Relaxed surfaces of Al23B50 (P-1)

Miller indices refer to the conventional cell with roughly a = 6.1 Å, b = 10.2 Å, c = 10.2 Å, alpha = 95.8°, beta = 96.8°, gamma = 95.7°. A slab's termination, or an adsorbate's site, needn't be the most stable one. Unless it was free, the lattice is the bulk crystal's, which may come from another functional.

A (12-2) slab with Al23 beyond the crystal's formula (Al92B150), relaxed in r2SCAN:
242
Lattice="13.6963 0 0 4.8941 14.1169 0 0 0 23.7352" pbc="T T F"
Al 2.953 0.56 6.908
Al 5.871 1.109 6.891
Al 8.805 1.691 6.943
Al 11.76 2.225 6.933
Al 0.999 2.809 6.939
Al 3.903 3.367 6.931
Al 6.844 3.936 6.95
Al 5.899 9.066 6.94
Al 11.735 10.187 6.939
Al 17.612 11.313 6.913
Al 6.885 11.849 6.924
Al 9.779 12.427 6.92
Al 12.753 12.984 6.902
Al 15.673 13.539 6.903
Al 4.944 14.109 6.868
Al 12.75 5.088 6.97
Al 4.916 6.226 6.975
Al 7.847 6.83 7.001
Al 10.759 7.374 6.986
Al 13.723 7.942 6.979
Al 2.954 8.486 6.974
Al 14.693 10.73 7.046
Al 8.82 9.613 7.067
B 9.142 0.004 8.61
B 7.51 0.565 8.63
B 12.075 0.56 8.629
B 1.321 1.12 8.648
B 4.246 1.691 8.648
B 13.383 1.691 8.631
B 5.556 2.822 8.641
B 10.118 2.815 8.556
B 8.484 3.383 8.559
B 2.302 3.947 8.581
B 11.434 3.948 8.558
B 14.362 4.514 8.581
B 3.608 5.082 8.589
B 8.164 5.09 8.565
B 11.109 5.657 8.562
B 9.468 6.221 8.571
B 14.036 6.221 8.579
B 3.286 6.786 8.593
B 15.346 7.352 8.575
B 12.083 8.476 8.618
B 4.264 9.606 8.639
B 16.321 10.173 8.642
B 5.557 10.743 8.639
B 13.056 11.303 8.634
B 11.426 11.872 8.601
B 15.999 11.868 8.635
B 5.237 12.427 8.636
B 14.364 12.425 8.627
B 8.171 12.999 8.632
B 17.308 12.993 8.615
B 6.542 13.55 8.649
B 11.101 13.556 8.633
B 4.583 0.004 8.65
B 10.446 1.118 8.655
B 2.62 2.243 8.677
B 7.179 2.248 8.67
B 13.062 3.378 8.684
B 5.245 4.518 8.677
B 6.531 5.655 8.688
B 12.405 6.796 8.697
B 6.211 7.347 8.666
B 4.592 7.926 8.695
B 9.147 7.929 8.703
B 7.522 8.486 8.683
B 10.449 9.052 8.665
B 15.013 9.056 8.679
B 13.385 9.617 8.652
B 7.187 10.177 8.664
B 10.128 10.741 8.657
B 8.496 11.302 8.651
Al 9.792 4.523 10.106
Al 1.97 5.669 10.138
Al 11.728 2.259 10.212
Al 1.003 2.833 10.233
Al 3.912 3.395 10.232
Al 6.893 3.962 10.228
Al 12.733 5.108 10.198
Al 10.723 7.414 10.25
Al 13.736 8.002 10.239
Al 16.588 8.536 10.238
Al 11.752 10.177 10.249
Al 17.543 11.282 10.244
Al 12.79 12.921 10.238
Al 15.628 13.476 10.238
Al 4.92 14.101 10.239
Al 2.953 0.555 10.32
Al 5.889 1.112 10.25
Al 8.82 1.692 10.284
Al 4.897 6.233 10.254
Al 7.883 6.869 10.275
Al 5.961 9.068 10.268
Al 6.921 11.805 10.257
Al 9.772 12.345 10.257
B 12.084 0.576 11.832
B 10.451 1.137 11.846
B 13.38 1.711 11.833
B 7.188 2.271 11.848
B 5.56 2.842 11.819
B 10.13 2.838 11.819
B 8.499 3.4 11.824
B 13.062 3.4 11.841
B 2.3 3.972 11.849
B 11.436 3.97 11.802
B 8.167 5.097 11.844
B 11.099 5.652 11.837
B 14.363 12.425 11.848
B 11.106 13.555 11.829
B 4.581 0.01 11.87
B 9.145 0.017 11.87
B 7.514 0.578 11.855
B 1.317 1.142 11.865
B 4.258 1.707 11.861
B 2.626 2.268 11.866
B 5.234 4.527 11.866
B 14.368 4.527 11.852
B 3.603 5.094 11.872
B 6.538 5.656 11.898
B 9.471 6.211 11.891
B 14.034 6.214 11.864
B 3.27 6.781 11.883
B 12.404 6.781 11.869
B 6.202 7.338 11.933
B 15.338 7.337 11.886
B 4.576 7.909 11.894
B 9.139 7.909 11.911
B 7.508 8.471 11.916
B 12.078 8.467 11.916
B 10.45 9.037 11.887
B 15.011 9.04 11.87
B 4.258 9.597 11.902
B 13.38 9.602 11.875
B 7.186 10.171 11.889
B 16.32 10.167 11.87
B 5.554 10.733 11.903
B 10.124 10.731 11.88
B 8.493 11.291 11.866
B 13.057 11.299 11.866
B 11.426 11.87 11.907
B 15.994 11.866 11.863
B 5.231 12.423 11.856
B 8.169 13.001 11.887
B 17.301 13.002 11.879
B 6.538 13.56 11.872
Al 14.685 10.754 13.416
Al 0.095 0.026 13.492
Al 5.886 1.132 13.486
Al 11.677 2.241 13.467
Al 1.05 2.773 13.497
Al 3.902 3.307 13.497
Al 6.915 3.894 13.486
Al 9.754 4.44 13.461
Al 12.741 5.076 13.481
Al 4.905 6.201 13.537
Al 10.745 7.347 13.507
Al 13.726 7.914 13.503
Al 2.938 8.476 13.503
Al 5.91 9.049 13.523
Al 8.817 9.616 13.451
Al 11.748 10.197 13.485
Al 17.612 11.325 13.496
Al 6.904 11.949 13.498
Al 9.742 12.504 13.497
Al 12.759 13.08 13.478
Al 15.611 13.62 13.478
Al 1.972 5.639 13.597
Al 7.846 6.786 13.63
B 8.491 3.38 15.033
B 13.046 3.383 15.04
B 5.233 4.513 15.038
B 11.107 5.654 15.047
B 4.582 0.006 15.101
B 9.141 0.006 15.084
B 7.51 0.568 15.078
B 12.081 0.566 15.096
B 1.317 1.135 15.093
B 10.451 1.131 15.071
B 4.253 1.692 15.083
B 13.374 1.702 15.096
B 2.624 2.252 15.057
B 7.189 2.256 15.07
B 5.555 2.832 15.117
B 10.116 2.823 15.052
B 11.427 3.961 15.07
B 14.351 4.522 15.142
B 14.03 6.226 15.147
B 12.392 6.79 15.058
B 4.576 7.93 15.051
B 12.081 8.486 15.094
B 10.459 9.061 15.066
B 15.017 9.065 15.059
B 4.254 9.617 15.105
B 13.392 9.618 15.087
B 7.192 10.19 15.08
B 16.317 10.188 15.087
B 5.563 10.748 15.106
B 10.127 10.744 15.106
B 8.496 11.304 15.125
B 13.055 11.304 15.085
B 11.431 11.87 15.102
B 15.989 11.876 15.086
B 5.224 12.432 15.12
B 14.361 12.426 15.103
B 8.168 13.001 15.108
B 17.295 12.998 15.099
B 6.533 13.558 15.1
B 11.105 13.554 15.134
B 2.292 3.956 15.16
B 3.602 5.088 15.156
B 8.17 5.088 15.164
B 6.529 5.652 15.173
B 9.474 6.219 15.17
B 3.275 6.794 15.154
B 6.204 7.361 15.177
B 15.336 7.361 15.154
B 9.154 7.925 15.176
B 7.52 8.493 15.18
Al 2.945 0.578 16.689
Al 8.818 1.695 16.668
Al 6.879 3.934 16.75
Al 9.791 4.479 16.734
Al 5.903 1.121 16.796
Al 11.739 2.242 16.795
Al 0.987 2.822 16.762
Al 3.915 3.367 16.757
Al 12.721 5.083 16.76
Al 4.887 6.22 16.765
Al 10.794 7.373 16.785
Al 13.734 7.942 16.804
Al 16.639 8.499 16.796
Al 5.878 9.083 16.802
Al 8.833 9.617 16.793
Al 11.767 10.199 16.844
Al 14.685 10.749 16.827
Al 6.859 11.887 16.832
Al 9.779 12.442 16.833
Al 12.752 12.998 16.815
Al 15.647 13.576 16.811
Al 4.92 14.112 16.822
Al 17.588 11.317 16.867

A (12-2) slab with Al21 beyond the crystal's formula (Al90B150), relaxed in r2SCAN:
240
Lattice="13.6963 0 0 4.8941 14.1169 0 0 0 23.7352" pbc="T T F"
Al 2.966 0.554 6.928
Al 5.839 1.113 6.899
Al 3.896 3.364 6.939
Al 6.822 3.96 6.949
Al 11.71 10.182 6.949
Al 9.747 12.422 6.938
Al 0.068 0 6.956
Al 8.791 1.721 6.963
Al 11.766 2.258 6.968
Al 1.036 2.817 6.952
Al 12.743 5.094 6.965
Al 4.903 6.244 6.978
Al 7.858 6.832 7.001
Al 10.749 7.388 6.992
Al 13.703 7.93 6.972
Al 2.967 8.465 6.978
Al 5.919 9.048 6.954
Al 3.966 11.286 6.97
Al 6.891 11.84 6.984
Al 12.691 12.984 6.953
Al 8.807 9.625 7.091
Al 14.668 10.68 7.098
B 9.13 0.004 8.516
B 16.002 11.854 8.524
B 14.346 12.422 8.514
B 17.309 12.988 8.53
B 7.496 0.57 8.65
B 12.078 0.562 8.559
B 10.442 1.121 8.567
B 5.549 2.827 8.648
B 10.11 2.829 8.587
B 8.479 3.389 8.566
B 2.298 3.946 8.599
B 11.428 3.951 8.572
B 14.358 4.514 8.588
B 3.603 5.081 8.589
B 8.158 5.094 8.567
B 11.103 5.658 8.565
B 9.464 6.22 8.581
B 14.03 6.219 8.583
B 3.28 6.785 8.601
B 15.339 7.345 8.569
B 12.072 8.47 8.625
B 4.26 9.597 8.647
B 11.413 11.865 8.619
B 11.092 13.556 8.645
B 4.575 0.001 8.679
B 1.321 1.123 8.675
B 4.244 1.689 8.668
B 13.389 1.697 8.672
B 2.62 2.243 8.704
B 7.171 2.252 8.668
B 13.058 3.379 8.69
B 5.238 4.521 8.684
B 6.525 5.655 8.69
B 12.398 6.792 8.702
B 6.208 7.345 8.674
B 4.591 7.919 8.709
B 9.141 7.926 8.714
B 7.519 8.482 8.704
B 15.007 9.045 8.683
B 10.441 9.052 8.685
B 13.372 9.608 8.664
B 7.184 10.171 8.71
B 16.318 10.158 8.656
B 5.557 10.736 8.67
B 10.113 10.737 8.685
B 8.485 11.298 8.702
B 13.038 11.291 8.652
B 5.245 12.42 8.692
B 8.168 12.996 8.682
B 6.542 13.546 8.697
Al 9.788 4.526 10.115
Al 1.965 5.669 10.14
Al 15.623 13.474 10.086
Al 11.718 2.24 10.191
Al 1 2.832 10.246
Al 3.909 3.395 10.24
Al 6.888 3.964 10.226
Al 12.729 5.105 10.197
Al 13.73 7.992 10.235
Al 16.587 8.53 10.236
Al 17.525 11.292 10.216
Al 12.798 12.927 10.203
Al 4.901 14.097 10.246
Al 5.885 1.112 10.256
Al 8.827 1.688 10.251
Al 4.895 6.236 10.258
Al 7.88 6.864 10.279
Al 10.718 7.415 10.257
Al 5.957 9.062 10.289
Al 11.744 10.175 10.255
Al 6.911 11.8 10.319
Al 9.766 12.341 10.288
Al 2.948 0.548 10.353
B 9.146 0.017 11.818
B 7.514 0.578 11.837
B 12.084 0.574 11.805
B 10.452 1.136 11.802
B 13.381 1.707 11.834
B 7.191 2.27 11.835
B 5.558 2.84 11.821
B 10.13 2.837 11.803
B 8.498 3.397 11.82
B 13.063 3.396 11.838
B 11.436 3.967 11.801
B 8.168 5.097 11.84
B 11.099 5.652 11.836
B 16.321 10.17 11.848
B 13.058 11.302 11.843
B 15.994 11.872 11.811
B 14.367 12.429 11.79
B 17.3 13.002 11.846
B 11.104 13.554 11.828
B 4.579 0.007 11.893
B 1.317 1.138 11.888
B 4.257 1.706 11.871
B 2.625 2.267 11.878
B 2.3 3.971 11.86
B 5.235 4.526 11.868
B 14.369 4.527 11.852
B 3.603 5.095 11.869
B 6.539 5.656 11.899
B 9.47 6.212 11.895
B 14.034 6.213 11.866
B 3.269 6.781 11.883
B 12.403 6.783 11.868
B 6.202 7.341 11.934
B 15.338 7.337 11.876
B 4.575 7.912 11.898
B 9.139 7.912 11.915
B 7.508 8.471 11.932
B 12.079 8.468 11.914
B 10.447 9.038 11.901
B 15.013 9.041 11.858
B 4.256 9.602 11.902
B 13.381 9.603 11.865
B 7.186 10.173 11.934
B 5.554 10.735 11.93
B 10.123 10.731 11.899
B 8.492 11.291 11.917
B 11.428 11.871 11.907
B 5.232 12.423 11.889
B 8.165 12.997 11.945
B 6.538 13.554 11.924
Al 11.681 2.246 13.446
Al 14.69 10.76 13.382
Al 12.766 13.084 13.447
Al 15.621 13.626 13.416
Al 0.113 0.017 13.519
Al 5.894 1.133 13.48
Al 1.051 2.779 13.499
Al 3.908 3.316 13.5
Al 6.92 3.894 13.479
Al 9.758 4.445 13.456
Al 12.743 5.073 13.477
Al 4.909 6.204 13.538
Al 10.749 7.345 13.51
Al 13.729 7.914 13.495
Al 2.941 8.477 13.49
Al 5.92 9.068 13.545
Al 8.811 9.621 13.484
Al 11.753 10.196 13.479
Al 3.935 11.329 13.489
Al 9.734 12.498 13.533
Al 1.977 5.64 13.596
Al 7.85 6.782 13.62
Al 6.909 11.952 13.649
B 9.153 0.01 15.033
B 10.454 1.138 15.025
B 10.119 2.827 15.031
B 8.497 3.382 15.021
B 13.047 3.389 15.026
B 5.24 4.516 15.033
B 11.112 5.654 15.045
B 4.579 7.929 15.045
B 15.018 9.066 15.032
B 15.99 11.879 15.039
B 17.286 13.005 15.043
B 4.599 0.018 15.084
B 7.525 0.571 15.05
B 12.08 0.572 15.065
B 1.319 1.151 15.079
B 4.265 1.701 15.071
B 13.378 1.712 15.088
B 2.631 2.263 15.053
B 7.197 2.257 15.05
B 5.565 2.838 15.111
B 11.43 3.964 15.061
B 14.357 4.524 15.135
B 14.034 6.227 15.146
B 3.28 6.795 15.148
B 12.4 6.788 15.051
B 15.34 7.363 15.137
B 7.528 8.48 15.148
B 12.089 8.482 15.087
B 10.467 9.057 15.068
B 4.249 9.611 15.063
B 13.394 9.62 15.068
B 16.317 10.186 15.06
B 10.142 10.738 15.085
B 13.062 11.307 15.056
B 11.44 11.869 15.09
B 14.364 12.43 15.054
B 11.119 13.56 15.116
B 2.299 3.963 15.166
B 3.608 5.09 15.152
B 8.173 5.088 15.154
B 6.535 5.651 15.17
B 9.48 6.215 15.168
B 6.21 7.358 15.163
B 9.159 7.919 15.169
B 7.196 10.188 15.169
B 5.56 10.746 15.176
B 8.508 11.304 15.219
B 5.223 12.437 15.205
B 8.186 13.003 15.221
B 6.53 13.571 15.211
Al 2.97 0.628 16.638
Al 8.83 1.684 16.644
Al 6.889 3.92 16.743
Al 9.78 4.477 16.734
Al 13.672 0.022 16.765
Al 5.928 1.126 16.787
Al 11.719 2.261 16.781
Al 14.671 2.844 16.758
Al 3.935 3.379 16.763
Al 12.734 5.064 16.757
Al 4.895 6.214 16.77
Al 10.816 7.349 16.786
Al 13.742 7.944 16.797
Al 16.601 8.491 16.784
Al 5.872 9.05 16.767
Al 8.847 9.588 16.772
Al 11.798 10.195 16.837
Al 14.672 10.755 16.807
Al 17.569 11.308 16.78
Al 9.841 12.441 16.782
Al 12.785 13.003 16.797
Al 15.641 13.586 16.751

A (12-2) slab with Al19 beyond the crystal's formula (Al88B150), relaxed in r2SCAN:
238
Lattice="13.6963 0 0 4.8941 14.1169 0 0 0 23.7294" pbc="T T F"
Al 5.907 1.129 6.94
Al 3.868 3.404 6.943
Al 6.866 3.993 6.937
Al 12.751 12.967 6.933
Al 8.829 1.709 6.952
Al 11.744 2.267 6.976
Al 1.01 2.873 7.005
Al 12.744 5.143 6.99
Al 4.905 6.237 6.967
Al 7.847 6.836 6.998
Al 10.783 7.373 6.994
Al 13.742 7.942 7.004
Al 2.947 8.482 7.01
Al 5.884 9.041 6.973
Al 11.777 10.17 6.964
Al 17.581 11.286 7.027
Al 6.882 11.801 7.034
Al 9.794 12.403 6.969
Al 15.646 13.519 6.999
Al 8.834 9.593 7.097
Al 14.688 10.719 7.116
B 4.596 0.006 8.549
B 1.327 1.131 8.537
B 6.547 13.551 8.526
B 9.147 0.01 8.64
B 7.517 0.565 8.64
B 12.067 0.568 8.563
B 4.262 1.706 8.559
B 13.382 1.704 8.564
B 2.632 2.257 8.603
B 5.574 2.839 8.64
B 10.118 2.827 8.566
B 8.49 3.397 8.56
B 2.305 3.974 8.62
B 11.437 3.965 8.563
B 14.366 4.53 8.598
B 3.611 5.095 8.59
B 8.166 5.101 8.574
B 11.108 5.67 8.582
B 9.472 6.228 8.574
B 14.036 6.236 8.605
B 3.288 6.795 8.609
B 15.348 7.358 8.613
B 12.088 8.478 8.64
B 11.436 11.868 8.621
B 5.233 12.421 8.583
B 8.181 12.995 8.555
B 17.297 12.987 8.589
B 10.437 1.129 8.694
B 7.189 2.258 8.664
B 13.06 3.397 8.706
B 5.25 4.53 8.666
B 6.535 5.666 8.689
B 12.409 6.802 8.733
B 6.212 7.354 8.676
B 4.59 7.927 8.724
B 9.151 7.929 8.715
B 7.526 8.481 8.701
B 10.458 9.049 8.69
B 15.014 9.054 8.734
B 4.263 9.603 8.687
B 13.39 9.615 8.707
B 7.192 10.169 8.686
B 16.317 10.173 8.718
B 5.555 10.729 8.696
B 10.135 10.733 8.669
B 8.507 11.289 8.682
B 13.058 11.297 8.69
B 15.989 11.858 8.735
B 14.364 12.421 8.684
B 11.121 13.552 8.66
Al 2.948 0.551 10.145
Al 9.791 4.528 10.109
Al 4.939 14.113 10.082
Al 5.879 1.111 10.214
Al 11.738 2.253 10.195
Al 1.015 2.807 10.18
Al 3.912 3.382 10.192
Al 6.896 3.968 10.217
Al 12.733 5.11 10.212
Al 1.977 5.671 10.152
Al 4.897 6.235 10.249
Al 6.914 11.836 10.222
Al 9.769 12.357 10.233
Al 8.828 1.693 10.29
Al 7.881 6.869 10.277
Al 10.724 7.412 10.259
Al 13.742 8.002 10.28
Al 16.588 8.538 10.288
Al 5.955 9.07 10.289
Al 11.76 10.177 10.278
Al 17.548 11.292 10.301
Al 12.79 12.919 10.272
Al 15.644 13.482 10.271
B 4.574 0.011 11.811
B 12.087 0.569 11.804
B 1.32 1.137 11.779
B 10.454 1.131 11.848
B 4.254 1.701 11.801
B 13.384 1.703 11.783
B 2.627 2.263 11.802
B 7.19 2.268 11.834
B 5.559 2.837 11.788
B 10.131 2.834 11.814
B 8.498 3.399 11.813
B 13.066 3.395 11.822
B 2.3 3.967 11.821
B 11.437 3.966 11.798
B 5.233 4.525 11.843
B 14.369 4.523 11.843
B 8.167 5.097 11.844
B 11.101 5.651 11.844
B 8.487 11.296 11.843
B 5.227 12.426 11.834
B 8.165 13.005 11.825
B 6.538 13.562 11.791
B 11.106 13.556 11.814
B 9.151 0.013 11.886
B 7.515 0.575 11.851
B 3.602 5.091 11.854
B 6.537 5.657 11.886
B 9.471 6.211 11.885
B 14.035 6.218 11.875
B 3.269 6.785 11.887
B 12.405 6.783 11.887
B 6.201 7.342 11.932
B 15.338 7.341 11.909
B 4.572 7.913 11.907
B 9.139 7.91 11.917
B 7.507 8.474 11.915
B 12.078 8.471 11.941
B 10.448 9.04 11.896
B 15.011 9.046 11.928
B 4.254 9.606 11.947
B 13.384 9.607 11.929
B 7.184 10.178 11.882
B 5.551 10.74 11.926
B 10.123 10.734 11.879
B 13.063 11.298 11.919
B 11.425 11.869 11.915
B 15.994 11.863 11.939
B 14.366 12.421 11.904
B 17.305 12.999 11.896
B 16.318 10.171 11.951
Al 0.09 0.017 13.428
Al 11.682 2.238 13.44
Al 1.05 2.771 13.442
Al 3.896 3.306 13.45
Al 8.81 9.615 13.44
Al 5.878 1.132 13.452
Al 6.913 3.897 13.47
Al 9.757 4.439 13.453
Al 12.74 5.073 13.48
Al 4.904 6.199 13.517
Al 10.742 7.341 13.513
Al 13.726 7.926 13.537
Al 16.623 8.502 13.549
Al 5.9 9.056 13.535
Al 11.759 10.197 13.515
Al 6.888 11.944 13.459
Al 9.742 12.506 13.457
Al 12.763 13.069 13.497
Al 15.618 13.59 13.508
Al 1.965 5.638 13.577
Al 7.846 6.781 13.62
Al 14.69 10.758 13.585
Al 17.593 11.313 13.648
B 4.58 0.012 15.039
B 9.13 0.02 15.047
B 12.082 0.58 15.033
B 1.321 1.135 15.012
B 10.446 1.14 15.044
B 4.248 1.694 15.022
B 13.375 1.706 15.042
B 2.624 2.254 14.995
B 7.18 2.259 15.039
B 10.111 2.828 15.028
B 8.486 3.379 15.014
B 13.048 3.382 15.005
B 5.229 4.506 14.996
B 11.103 5.642 15.04
B 4.578 7.911 15.024
B 7.2 10.179 15.036
B 8.168 13.004 15.045
B 6.543 13.568 14.995
B 7.503 0.575 15.06
B 5.55 2.83 15.089
B 2.29 3.95 15.117
B 11.426 3.954 15.053
B 14.35 4.513 15.121
B 3.601 5.072 15.124
B 6.53 5.638 15.147
B 14.026 6.213 15.139
B 3.272 6.779 15.132
B 12.387 6.779 15.063
B 15.332 7.334 15.11
B 12.064 8.47 15.09
B 10.449 9.051 15.066
B 15.006 9.052 15.126
B 10.121 10.744 15.089
B 8.491 11.298 15.09
B 11.411 11.874 15.07
B 5.234 12.438 15.141
B 17.298 13.004 15.146
B 11.096 13.557 15.109
B 8.166 5.08 15.155
B 9.472 6.208 15.156
B 6.201 7.344 15.166
B 9.148 7.911 15.17
B 7.52 8.481 15.163
B 4.256 9.604 15.165
B 13.376 9.603 15.171
B 16.311 10.177 15.192
B 5.571 10.74 15.166
B 13.041 11.303 15.181
B 15.985 11.875 15.203
B 14.351 12.43 15.174
Al 2.95 0.59 16.614
Al 8.804 1.716 16.632
Al 0.057 0.022 16.702
Al 0.995 2.826 16.72
Al 3.895 3.367 16.725
Al 6.854 3.935 16.735
Al 9.79 4.472 16.731
Al 4.894 6.165 16.739
Al 2.932 8.435 16.725
Al 6.886 11.907 16.73
Al 15.65 13.624 16.695
Al 5.861 1.138 16.766
Al 11.754 2.267 16.757
Al 12.733 5.071 16.762
Al 10.772 7.316 16.792
Al 13.77 7.905 16.787
Al 5.893 9.042 16.754
Al 8.809 9.6 16.777
Al 11.731 10.18 16.79
Al 9.781 12.458 16.796
Al 12.738 13.023 16.761

A (12-2) slab with Al17 beyond the crystal's formula (Al86B150), relaxed in r2SCAN:
236
Lattice="13.6963 0 0 4.8941 14.1169 0 0 0 23.6198" pbc="T T F"
Al 13.693 0.041 6.937
Al 5.86 1.183 6.921
Al 8.825 1.748 6.942
Al 11.736 2.289 6.945
Al 0.999 2.843 6.939
Al 6.867 3.95 6.929
Al 12.728 5.091 6.919
Al 10.738 7.325 6.937
Al 13.706 7.884 6.938
Al 11.736 10.168 6.896
Al 14.729 10.777 6.916
Al 9.732 12.422 6.907
Al 12.725 13.045 6.888
Al 3.918 3.402 6.959
Al 4.898 6.175 7.024
Al 7.837 6.726 7.028
Al 17.578 11.319 6.963
Al 6.89 11.9 6.968
Al 9.792 4.521 7.061
Al 1.95 5.627 7.098
B 4.575 0.017 8.539
B 9.13 0.024 8.527
B 12.07 0.59 8.535
B 10.436 1.148 8.535
B 1.304 1.153 8.542
B 15.315 7.345 8.535
B 4.568 7.911 8.51
B 9.142 7.912 8.547
B 7.512 8.471 8.52
B 10.448 9.042 8.52
B 14.999 9.049 8.503
B 4.235 9.606 8.505
B 7.189 10.171 8.514
B 5.548 10.74 8.531
B 10.119 10.741 8.534
B 14.349 12.438 8.511
B 17.293 13.003 8.529
B 6.528 13.566 8.54
B 7.5 0.586 8.64
B 4.251 1.716 8.56
B 2.613 2.274 8.553
B 7.177 2.273 8.625
B 13.047 3.393 8.586
B 11.419 3.968 8.645
B 5.226 4.52 8.642
B 11.088 5.652 8.633
B 3.265 6.779 8.563
B 12.392 6.784 8.575
B 6.202 7.344 8.579
B 12.081 8.474 8.613
B 13.365 9.611 8.602
B 16.302 10.164 8.567
B 8.492 11.294 8.578
B 13.041 11.3 8.608
B 11.428 11.88 8.599
B 15.973 11.875 8.567
B 8.164 13.012 8.579
B 11.106 13.569 8.615
B 13.371 1.72 8.676
B 5.558 2.843 8.682
B 10.114 2.848 8.669
B 8.491 3.398 8.662
B 2.282 3.97 8.672
B 14.348 4.531 8.65
B 3.587 5.083 8.681
B 8.156 5.085 8.66
B 6.523 5.648 8.677
B 9.465 6.206 8.667
B 14.012 6.209 8.655
B 5.223 12.433 8.661
Al 5.882 9.035 10.035
Al 2.94 0.591 10.098
Al 2.916 8.413 10.073
Al 8.802 9.585 10.126
Al 17.595 11.27 10.127
Al 6.876 11.845 10.139
Al 15.651 13.566 10.069
Al 13.7 0.026 10.156
Al 5.863 1.155 10.199
Al 8.848 1.782 10.223
Al 11.692 2.333 10.208
Al 1.01 2.911 10.213
Al 3.859 3.456 10.231
Al 12.725 5.095 10.225
Al 4.806 6.225 10.223
Al 7.877 6.747 10.226
Al 10.733 7.268 10.206
Al 13.772 7.845 10.186
Al 11.739 10.147 10.167
Al 14.695 10.724 10.208
Al 9.773 12.42 10.152
Al 12.754 13.002 10.163
Al 6.921 3.985 10.254
B 4.257 9.602 11.725
B 7.184 10.164 11.747
B 5.552 10.735 11.732
B 11.424 11.866 11.74
B 17.302 12.999 11.745
B 4.574 0.005 11.803
B 9.14 0.012 11.785
B 7.512 0.568 11.831
B 12.07 0.571 11.789
B 1.312 1.133 11.816
B 10.442 1.127 11.835
B 4.241 1.698 11.831
B 13.376 1.702 11.824
B 2.615 2.257 11.842
B 11.419 3.957 11.847
B 11.095 5.648 11.839
B 9.459 6.21 11.829
B 14.037 6.215 11.846
B 3.271 6.782 11.839
B 6.201 7.339 11.813
B 15.343 7.341 11.797
B 4.579 7.916 11.807
B 9.134 7.914 11.822
B 7.509 8.473 11.781
B 12.078 8.469 11.76
B 10.439 9.04 11.774
B 15.017 9.045 11.791
B 13.381 9.607 11.781
B 16.32 10.164 11.758
B 10.119 10.73 11.761
B 8.491 11.293 11.76
B 13.058 11.299 11.773
B 15.996 11.868 11.752
B 5.233 12.429 11.766
B 14.364 12.427 11.759
B 8.165 12.998 11.777
B 6.539 13.557 11.788
B 11.1 13.553 11.796
B 7.175 2.256 11.874
B 5.547 2.826 11.854
B 10.112 2.828 11.861
B 8.48 3.388 11.868
B 13.053 3.389 11.88
B 2.289 3.962 11.86
B 5.227 4.52 11.888
B 14.357 4.526 11.859
B 3.596 5.091 11.872
B 8.156 5.091 11.862
B 6.523 5.653 11.895
B 12.398 6.786 11.86
Al 9.781 4.531 13.412
Al 10.704 7.41 13.434
Al 13.743 7.987 13.414
Al 16.599 8.508 13.394
Al 5.974 9.03 13.397
Al 11.751 10.16 13.395
Al 17.555 11.27 13.366
Al 6.921 11.799 13.389
Al 9.77 12.344 13.406
Al 12.784 12.922 13.412
Al 15.629 13.473 13.397
Al 4.917 14.101 13.421
Al 2.946 0.547 13.522
Al 5.882 1.112 13.464
Al 11.723 2.253 13.457
Al 1.007 2.835 13.468
Al 3.904 3.41 13.481
Al 6.881 3.986 13.492
Al 12.737 5.108 13.453
Al 1.977 5.67 13.494
Al 7.864 6.843 13.547
Al 8.825 1.69 13.551
Al 4.898 6.22 13.585
B 4.257 9.608 14.942
B 7.193 10.172 14.939
B 8.498 11.285 14.948
B 5.222 12.412 14.938
B 11.105 13.535 14.944
B 12.083 0.553 14.98
B 13.37 1.686 15.004
B 2.616 2.244 15.041
B 5.557 2.822 14.959
B 13.049 3.375 15.021
B 2.288 3.962 15.042
B 11.435 3.956 15.012
B 11.111 5.644 15.017
B 12.395 6.781 15.007
B 4.578 7.911 15.041
B 12.084 8.471 15.045
B 10.464 9.047 14.964
B 15.011 9.049 14.952
B 13.388 9.603 14.987
B 16.32 10.17 14.96
B 5.554 10.736 14.978
B 10.129 10.724 14.97
B 13.058 11.287 14.975
B 11.429 11.862 15.034
B 15.986 11.858 14.957
B 14.362 12.407 14.951
B 17.299 12.982 14.995
B 7.512 0.548 15.085
B 1.31 1.121 15.081
B 10.452 1.114 15.093
B 4.251 1.689 15.08
B 7.184 2.252 15.091
B 10.127 2.817 15.109
B 8.504 3.38 15.053
B 5.232 4.516 15.088
B 14.357 4.514 15.086
B 3.591 5.084 15.106
B 8.174 5.091 15.053
B 6.545 5.65 15.115
B 9.478 6.207 15.117
B 14.028 6.213 15.1
B 3.268 6.784 15.1
B 6.212 7.345 15.11
B 15.334 7.343 15.073
B 9.161 7.91 15.085
B 7.515 8.476 15.057
B 8.167 12.982 15.067
B 6.529 13.539 15.06
B 9.476 14.102 15.077
B 14.04 14.107 15.085
Al 8.83 9.628 16.521
Al 16.639 8.53 16.592
Al 5.882 9.08 16.596
Al 14.684 10.735 16.559
Al 5.889 1.097 16.683
Al 11.751 2.21 16.731
Al 1.048 2.833 16.713
Al 3.89 3.355 16.652
Al 6.898 3.936 16.657
Al 9.747 4.479 16.704
Al 12.741 5.088 16.724
Al 10.77 7.371 16.681
Al 13.738 7.931 16.683
Al 11.748 10.164 16.701
Al 17.609 11.305 16.691
Al 6.862 11.853 16.661
Al 9.781 12.412 16.681
Al 12.74 12.966 16.675
Al 15.651 13.507 16.677
Al 4.92 14.072 16.699
